Relaxed structures from a DFT study of AlCl2F adsorbed on Al/Ni-terminated NiAl(110)

They can include metastable forms and reference structures, such as a clean host or a free molecule. Learned potentials proposed many of the starting structures, and made any amorphous part.

A slab (Al33Cl2FNi32), relaxed in rev-vdW-DF2 with the first 32 atoms held:
68
Lattice="9.9787 0 0 -3.3262 9.408 0 0 0 22.5" pbc="T T F"
Ni 0 0 6
Al 2.495 0 6
Ni 4.989 0 6
Al 7.484 0 6
Al -0.832 2.352 6
Ni 1.663 2.352 6
Al 4.158 2.352 6
Ni 6.652 2.352 6
Ni -1.663 4.704 6
Al 0.832 4.704 6
Ni 3.326 4.704 6
Al 5.821 4.704 6
Al -2.495 7.056 6
Ni 0 7.056 6
Al 2.495 7.056 6
Ni 4.989 7.056 6
Al 0.832 1.176 8.037
Ni 3.326 1.176 8.037
Al 5.821 1.176 8.037
Ni 8.316 1.176 8.037
Ni 0 3.528 8.037
Al 2.495 3.528 8.037
Ni 4.989 3.528 8.037
Al 7.484 3.528 8.037
Al -0.832 5.88 8.037
Ni 1.663 5.88 8.037
Al 4.158 5.88 8.037
Ni 6.653 5.88 8.037
Ni -1.663 8.232 8.037
Al 0.832 8.232 8.037
Ni 3.326 8.232 8.037
Al 5.821 8.232 8.037
Al 7.481 0.004 10.046
Ni 9.974 0.008 10.025
Ni 1.656 2.349 10.031
Al 4.142 2.33 10.026
Al 0.834 4.706 10.048
Al -2.486 7.069 10.037
Ni 0.006 7.054 10.027
Ni 1.658 9.401 10.031
Ni 6.649 2.376 10.059
Al 9.143 2.356 10.055
Ni 3.346 4.704 10.053
Al 5.83 4.716 10.054
Ni 8.31 4.696 10.061
Ni 4.983 7.05 10.059
Al 2.498 7.053 10.053
Al -0.837 9.403 10.051
Ni 4.962 3.512 11.933
Ni 6.676 5.925 11.934
Ni 3.307 1.154 11.967
Ni 8.31 1.185 11.961
Ni 0 3.531 11.969
Ni 1.675 5.882 11.966
Ni -1.664 8.235 11.976
Ni 3.326 8.228 11.967
Al 5.817 1.172 12.134
Al 2.49 3.527 12.142
Al 0.821 1.179 12.173
Al -0.814 5.893 12.158
Al 0.834 8.226 12.174
Al 5.824 8.256 12.153
Al 4.162 5.877 12.316
Al 7.503 3.535 12.353
Al 5.301 3.695 14.234
F 7.116 3.722 14.231
Cl 4.572 5.731 14.833
Cl 4.714 2.281 15.701

A slab (Al33Cl2FNi32), relaxed in rev-vdW-DF2 with the first 32 atoms held:
68
Lattice="9.9787 0 0 -3.3262 9.408 0 0 0 22.5" pbc="T T F"
Ni 0 0 6
Al 2.495 0 6
Ni 4.989 0 6
Al 7.484 0 6
Al -0.832 2.352 6
Ni 1.663 2.352 6
Al 4.158 2.352 6
Ni 6.652 2.352 6
Ni -1.663 4.704 6
Al 0.832 4.704 6
Ni 3.326 4.704 6
Al 5.821 4.704 6
Al -2.495 7.056 6
Ni 0 7.056 6
Al 2.495 7.056 6
Ni 4.989 7.056 6
Al 0.832 1.176 8.037
Ni 3.326 1.176 8.037
Al 5.821 1.176 8.037
Ni 8.316 1.176 8.037
Ni 0 3.528 8.037
Al 2.495 3.528 8.037
Ni 4.989 3.528 8.037
Al 7.484 3.528 8.037
Al -0.832 5.88 8.037
Ni 1.663 5.88 8.037
Al 4.158 5.88 8.037
Ni 6.653 5.88 8.037
Ni -1.663 8.232 8.037
Al 0.832 8.232 8.037
Ni 3.326 8.232 8.037
Al 5.821 8.232 8.037
Ni 4.984 0.003 10.024
Al 9.136 2.338 10.046
Ni 6.642 2.351 10.025
Ni -1.647 4.697 10.037
Al 0.842 4.717 10.043
Al 5.824 4.708 10.042
Ni -0.001 7.063 10.026
Al 2.499 7.067 10.043
Ni 4.993 7.053 10.021
Al 7.482 7.055 10.043
Al 4.149 9.402 10.044
Ni 0 0.012 10.065
Al 2.488 0.003 10.05
Ni 1.652 2.365 10.1
Al 4.153 2.355 10.053
Ni 3.314 4.698 10.066
Ni 1.669 5.925 11.947
Ni 3.313 1.176 11.951
Ni 8.277 1.151 11.955
Ni 5.008 3.543 11.958
Ni -0.031 3.553 11.95
Ni 6.655 5.882 11.963
Ni -1.674 8.221 11.961
Ni 3.314 8.242 11.976
Al 5.799 1.183 12.168
Al 7.486 3.529 12.157
Al -0.833 5.882 12.167
Al 4.168 5.901 12.154
Al 0.819 8.246 12.169
Al 5.805 8.216 12.153
Al 0.813 1.162 12.286
Al 2.54 3.547 12.3
Al 0.434 3.484 14.237
F 2.237 3.699 14.18
Cl 0.532 1.286 14.77
Cl -0.43 4.63 15.789

A slab (Al33Cl2FNi32), relaxed in rev-vdW-DF2 with the first 32 atoms held:
68
Lattice="9.9787 0 0 -3.3262 9.408 0 0 0 22.5" pbc="T T F"
Ni 0 0 6
Al 2.495 0 6
Ni 4.989 0 6
Al 7.484 0 6
Al -0.832 2.352 6
Ni 1.663 2.352 6
Al 4.158 2.352 6
Ni 6.652 2.352 6
Ni -1.663 4.704 6
Al 0.832 4.704 6
Ni 3.326 4.704 6
Al 5.821 4.704 6
Al -2.495 7.056 6
Ni 0 7.056 6
Al 2.495 7.056 6
Ni 4.989 7.056 6
Al 0.832 1.176 8.037
Ni 3.326 1.176 8.037
Al 5.821 1.176 8.037
Ni 8.316 1.176 8.037
Ni 0 3.528 8.037
Al 2.495 3.528 8.037
Ni 4.989 3.528 8.037
Al 7.484 3.528 8.037
Al -0.832 5.88 8.037
Ni 1.663 5.88 8.037
Al 4.158 5.88 8.037
Ni 6.653 5.88 8.037
Ni -1.663 8.232 8.037
Al 0.832 8.232 8.037
Ni 3.326 8.232 8.037
Al 5.821 8.232 8.037
Al 2.511 0.022 10.025
Ni 4.997 0.003 10.03
Al -0.828 2.348 10.046
Ni 6.658 2.343 10.025
Ni 1.669 2.359 10.03
Ni 3.321 4.705 10.027
Al 5.813 4.69 10.037
Al 2.493 7.054 10.048
Al 4.164 2.357 10.052
Ni -1.656 4.71 10.059
Al 0.829 4.707 10.053
Al 7.476 7.044 10.055
Ni -0.019 7.056 10.054
Ni 4.997 7.063 10.061
Al 4.163 9.403 10.055
Ni 6.657 9.384 10.058
Ni 6.63 5.833 11.935
Ni -1.633 8.249 11.933
Ni 3.346 1.196 11.967
Ni 8.323 1.165 11.962
Ni 0.001 3.531 11.966
Ni 4.991 3.524 11.976
Ni 1.653 5.878 11.966
Ni 3.329 8.228 11.97
Al 0.837 1.179 12.133
Al 0.839 8.232 12.142
Al 5.833 1.172 12.173
Al 2.494 3.533 12.173
Al 7.483 3.503 12.154
Al 4.142 5.867 12.158
Al -0.835 5.883 12.317
Al 5.805 8.224 12.352
F 6.194 8.033 14.23
Al -1.97 8.069 14.234
Cl -1.234 6.032 14.83
Cl 1.937 0.075 15.703

A slab (Al33Cl2FNi32), relaxed in rev-vdW-DF2 with the first 32 atoms held:
68
Lattice="9.9787 0 0 -3.3262 9.408 0 0 0 22.5" pbc="T T F"
Ni 0 0 6
Al 2.495 0 6
Ni 4.989 0 6
Al 7.484 0 6
Al -0.832 2.352 6
Ni 1.663 2.352 6
Al 4.158 2.352 6
Ni 6.652 2.352 6
Ni -1.663 4.704 6
Al 0.832 4.704 6
Ni 3.326 4.704 6
Al 5.821 4.704 6
Al -2.495 7.056 6
Ni 0 7.056 6
Al 2.495 7.056 6
Ni 4.989 7.056 6
Al 0.832 1.176 8.037
Ni 3.326 1.176 8.037
Al 5.821 1.176 8.037
Ni 8.316 1.176 8.037
Ni 0 3.528 8.037
Al 2.495 3.528 8.037
Ni 4.989 3.528 8.037
Al 7.484 3.528 8.037
Al -0.832 5.88 8.037
Ni 1.663 5.88 8.037
Al 4.158 5.88 8.037
Ni 6.653 5.88 8.037
Ni -1.663 8.232 8.037
Al 0.832 8.232 8.037
Ni 3.326 8.232 8.037
Al 5.821 8.232 8.037
Ni 4.982 0.002 10.027
Al 4.155 2.351 10.048
Al 0.847 4.727 10.025
Ni 3.333 4.707 10.031
Ni 4.994 7.048 10.025
Al -2.492 7.053 10.046
Ni 0.005 7.064 10.03
Al 4.149 9.395 10.037
Ni 0.006 0.007 10.06
Al 2.491 0.004 10.053
Al 9.138 2.341 10.054
Ni 1.643 2.353 10.053
Ni 6.658 2.36 10.062
Al 5.825 4.7 10.055
Ni 8.319 4.681 10.058
Al 2.5 7.061 10.052
Ni 8.291 1.131 11.934
Ni 0.027 3.546 11.932
Ni 3.314 1.175 11.966
Ni 4.989 3.525 11.969
Ni 1.681 5.902 11.967
Ni 6.658 5.871 11.961
Ni -1.664 8.236 11.966
Ni 3.326 8.229 11.976
Al 2.499 3.53 12.143
Al -0.828 5.885 12.133
Al 5.803 1.163 12.157
Al 4.168 5.877 12.173
Al 0.829 8.238 12.173
Al 5.818 8.208 12.153
Al 0.826 1.18 12.317
Al 7.464 3.522 12.35
F 7.851 3.33 14.23
Al -0.314 3.366 14.233
Cl 0.422 1.328 14.827
Cl 0.27 4.777 15.705

A slab (Al33Cl2FNi32), relaxed in rev-vdW-DF2 with the first 32 atoms held:
68
Lattice="9.9787 0 0 -3.3262 9.408 0 0 0 22.5" pbc="T T F"
Ni 0 0 6
Al 2.495 0 6
Ni 4.989 0 6
Al 7.484 0 6
Al -0.832 2.352 6
Ni 1.663 2.352 6
Al 4.158 2.352 6
Ni 6.652 2.352 6
Ni -1.663 4.704 6
Al 0.832 4.704 6
Ni 3.326 4.704 6
Al 5.821 4.704 6
Al -2.495 7.056 6
Ni 0 7.056 6
Al 2.495 7.056 6
Ni 4.989 7.056 6
Al 0.832 1.176 8.037
Ni 3.326 1.176 8.037
Al 5.821 1.176 8.037
Ni 8.316 1.176 8.037
Ni 0 3.528 8.037
Al 2.495 3.528 8.037
Ni 4.989 3.528 8.037
Al 7.484 3.528 8.037
Al -0.832 5.88 8.037
Ni 1.663 5.88 8.037
Al 4.158 5.88 8.037
Ni 6.653 5.88 8.037
Ni -1.663 8.232 8.037
Al 0.832 8.232 8.037
Ni 3.326 8.232 8.037
Al 5.821 8.232 8.037
Al 2.498 0 10.042
Ni 1.667 2.35 10.023
Al -0.826 2.36 10.043
Ni 3.322 4.701 10.028
Al 5.82 4.707 10.042
Ni 8.312 4.706 10.023
Al 2.483 7.04 10.033
Ni -0.001 7.05 10.028
Ni 5.013 0.003 10.061
Al 7.492 0.012 10.053
Ni 6.644 2.345 10.061
Al 4.158 2.35 10.054
Al 0.828 4.698 10.053
Ni 4.985 7.079 10.061
Al 7.483 7.056 10.055
Ni 6.648 9.398 10.062
Ni 8.335 1.202 11.948
Ni 3.329 1.171 11.958
Ni -0.001 3.526 11.976
Ni 4.993 3.533 11.961
Ni 1.65 5.861 11.969
Ni 6.647 5.88 11.959
Ni -1.658 8.237 11.961
Ni 3.32 8.222 11.954
Al 4.154 5.874 12.135
Al 0.829 8.226 12.135
Al 0.848 1.188 12.154
Al 2.498 3.521 12.168
Al 7.49 3.546 12.155
Al -0.839 5.88 12.168
Al 5.817 1.18 12.321
Al 5.828 8.229 12.321
Al 3.451 8.402 14.278
Cl 6.024 1.071 14.784
Cl 5.661 8.395 14.783
F 2.72 7.358 15.353
